Relaxed surfaces of SnZnMn2 (Cmcm)

Miller indices refer to the conventional cell with roughly a = 5.7 Å, b = 9.9 Å, c = 4.5 Å. A slab's termination, or an adsorbate's site, needn't be the most stable one. Unless it was free, the lattice is the bulk crystal's, which may come from another functional.

A (110) slab (12 Mn, 6 Sn and 6 Zn atoms, net moment 0.4 μB), relaxed in r2SCAN+rVV10:
24
Lattice="4.4531 0 0 0 5.7706 0 0 0 27.8458" pbc="T T F"
Sn 3.34 2.883 6.978
Mn 3.34 0.012 7.382
Zn 1.113 4.398 7.86
Mn 1.113 1.395 8.014
Zn 3.34 1.384 9.628
Mn 3.34 4.33 9.591
Mn 1.113 5.718 10.389
Sn 1.113 2.866 10.534
Sn 3.34 5.668 12.198
Mn 3.34 2.791 12.288
Mn 1.113 4.158 13.138
Zn 1.113 1.455 13.151
Mn 3.34 1.291 14.708
Zn 3.34 3.993 14.695
Mn 1.113 2.657 15.558
Sn 1.113 5.551 15.648
Sn 3.34 2.582 17.312
Mn 3.34 5.5 17.457
Zn 1.113 4.064 18.218
Mn 1.113 1.118 18.255
Mn 3.34 4.053 19.832
Zn 3.34 1.05 19.986
Mn 1.113 5.436 20.463
Sn 1.113 2.565 20.868

A (001) slab (12 Mn, 6 Sn and 6 Zn atoms), relaxed in r2SCAN+rVV10:
24
Lattice="5.9297 0 0 -2.9648 4.9507 0 0 0 25.4127" pbc="T T F"
Sn 2.965 1.644 6.885
Zn 0 1.623 7.104
Mn -1.515 4.131 7.11
Mn 1.516 4.131 7.11
Mn 1.448 0.791 9.314
Mn 4.482 0.791 9.314
Zn 2.965 3.363 9.332
Sn 0 3.288 9.402
Zn 0 1.492 11.58
Sn 2.965 1.645 11.606
Mn -1.557 4.163 11.585
Mn 1.557 4.163 11.585
Mn 1.408 0.788 13.828
Mn 4.522 0.788 13.828
Sn 0 3.305 13.807
Zn 2.965 3.459 13.832
Sn 2.965 1.663 16.011
Zn 0 1.588 16.081
Mn -1.517 4.16 16.099
Mn 1.517 4.16 16.099
Mn 1.449 0.82 18.303
Mn 4.48 0.82 18.303
Zn 2.965 3.328 18.309
Sn 0 3.307 18.528

A (221) slab (20 Mn, 10 Sn and 10 Zn atoms, net moment 0.3 μB), relaxed in r2SCAN+rVV10:
40
Lattice="5.7706 0 0 -3.0466 10.2567 0 0 0 23.5902" pbc="T T F"
Sn 2.549 1.345 7.015
Mn -0.336 1.176 7.217
Mn -1.497 6.258 7.235
Zn 1.106 6.37 7.217
Sn 2.648 8.659 7.274
Zn 4.08 3.589 7.452
Mn 0.999 3.706 7.491
Mn -0.223 8.769 7.591
Mn 1.302 0.003 9.36
Zn 4.027 0.024 9.421
Mn -0.257 5.165 9.403
Sn 2.622 5.179 9.355
Zn -1.61 7.577 9.655
Mn 1.132 7.572 9.742
Sn -0.231 2.38 9.8
Mn 2.654 2.352 9.804
Mn -0.256 9.066 11.54
Mn 1.315 3.903 11.623
Sn 2.634 9.043 11.592
Zn 3.985 3.881 11.685
Zn 1.463 1.165 11.905
Mn 4.133 1.144 11.967
Sn -0.233 6.26 11.998
Mn 2.657 6.237 12.05
Sn -0.092 2.666 13.79
Mn 2.794 2.695 13.786
Mn 1.27 7.731 13.849
Zn -1.76 7.726 13.935
Zn 1.421 5.022 14.169
Mn 4.146 5.043 14.23
Sn -0.221 10.124 14.236
Mn 2.658 10.138 14.187
Mn 2.624 6.534 16
Mn 4.449 1.341 16.099
Zn 1.368 1.458 16.138
Sn -0.247 6.645 16.316
Mn 0.014 3.871 16.373
Zn 1.296 8.933 16.373
Mn -1.872 9.045 16.356
Sn 2.899 3.701 16.575
